Relaxed point defects in Zr2CuN3 (P63/mmc)

Each is one defect in a periodic cell, named by the atoms that it adds and removes. Nearby atoms may have rearranged, and its site needn't be the most stable one. Unless it was free, the lattice is the bulk crystal's, which may come from another functional.

One interstitial He atom (Cu14HeN42Zr28), relaxed in r2SCAN with the lattice free:
85
Lattice="6.6407 5.751 0 1.6602 -8.6265 0 0 0 -16.6155" pbc="T T T"
N 0 0 -16.606
Zr 1.659 -6.712 -15.19
Zr 3.32 -3.834 -15.196
Zr 6.643 -3.834 -15.19
Zr 1.659 -0.956 -15.19
Zr 4.982 -0.96 -15.194
Zr 3.318 1.917 -15.194
Zr 6.642 1.919 -15.194
N 1.664 -4.797 -14.31
N 4.983 -4.787 -14.31
N 3.314 -1.918 -14.31
N 6.629 -1.91 -14.294
N 1.672 0.966 -14.294
N 4.981 0.959 -14.317
N 6.641 3.82 -14.294
Cu 4.951 -4.884 -12.473
Cu 1.595 -4.721 -12.473
Cu 3.415 -1.897 -12.473
Cu 6.305 -1.724 -12.473
He 0 0 -12.473
Cu 4.981 0.959 -12.473
Cu 1.995 1.152 -12.473
Cu 6.641 3.447 -12.473
N 6.629 -1.91 -10.653
N 1.672 0.966 -10.653
N 6.641 3.82 -10.653
N 1.664 -4.797 -10.636
N 4.983 -4.787 -10.636
N 3.314 -1.918 -10.636
N 4.981 0.959 -10.629
Zr 1.659 -6.712 -9.757
Zr 3.32 -3.834 -9.75
Zr 6.643 -3.834 -9.757
Zr 1.659 -0.956 -9.757
Zr 4.982 -0.96 -9.752
Zr 3.318 1.917 -9.752
Zr 6.642 1.919 -9.752
N 3.317 -5.749 -8.318
N 1.663 -2.874 -8.318
N 4.98 -2.879 -8.318
N 0 0 -8.341
N 3.316 0.002 -8.315
N 6.641 -0.004 -8.315
N 4.984 2.878 -8.315
Zr 1.662 -4.796 -6.885
Zr 4.983 -4.789 -6.885
Zr 3.316 -1.917 -6.885
Zr 6.638 -1.914 -6.885
Zr 1.664 0.96 -6.885
Zr 4.981 0.959 -6.885
Zr 6.64 3.83 -6.885
N 1.66 -6.713 -6.004
N 3.32 -3.834 -6.002
N 6.643 -3.832 -6.004
N 1.657 -0.957 -6.004
N 4.98 -0.959 -6.003
N 3.32 1.918 -6.003
N 6.641 1.917 -6.003
Cu 1.663 -6.722 -4.166
Cu 3.32 -3.834 -4.166
Cu 6.651 -3.825 -4.166
Cu 1.648 -0.954 -4.166
Cu 4.983 -0.965 -4.166
Cu 3.314 1.918 -4.166
Cu 6.645 1.922 -4.166
N 1.66 -6.713 -2.327
N 3.32 -3.834 -2.329
N 6.643 -3.832 -2.327
N 1.657 -0.957 -2.327
N 4.98 -0.959 -2.328
N 3.32 1.918 -2.328
N 6.641 1.917 -2.328
Zr 1.662 -4.796 -1.446
Zr 4.983 -4.789 -1.446
Zr 3.316 -1.917 -1.446
Zr 6.638 -1.914 -1.446
Zr 1.664 0.96 -1.446
Zr 4.981 0.959 -1.446
Zr 6.64 3.83 -1.446
N 3.317 -5.749 -0.013
N 1.663 -2.874 -0.013
N 4.98 -2.879 -0.013
N 3.316 0.002 -0.016
N 6.641 -0.004 -0.016
N 4.984 2.878 -0.016
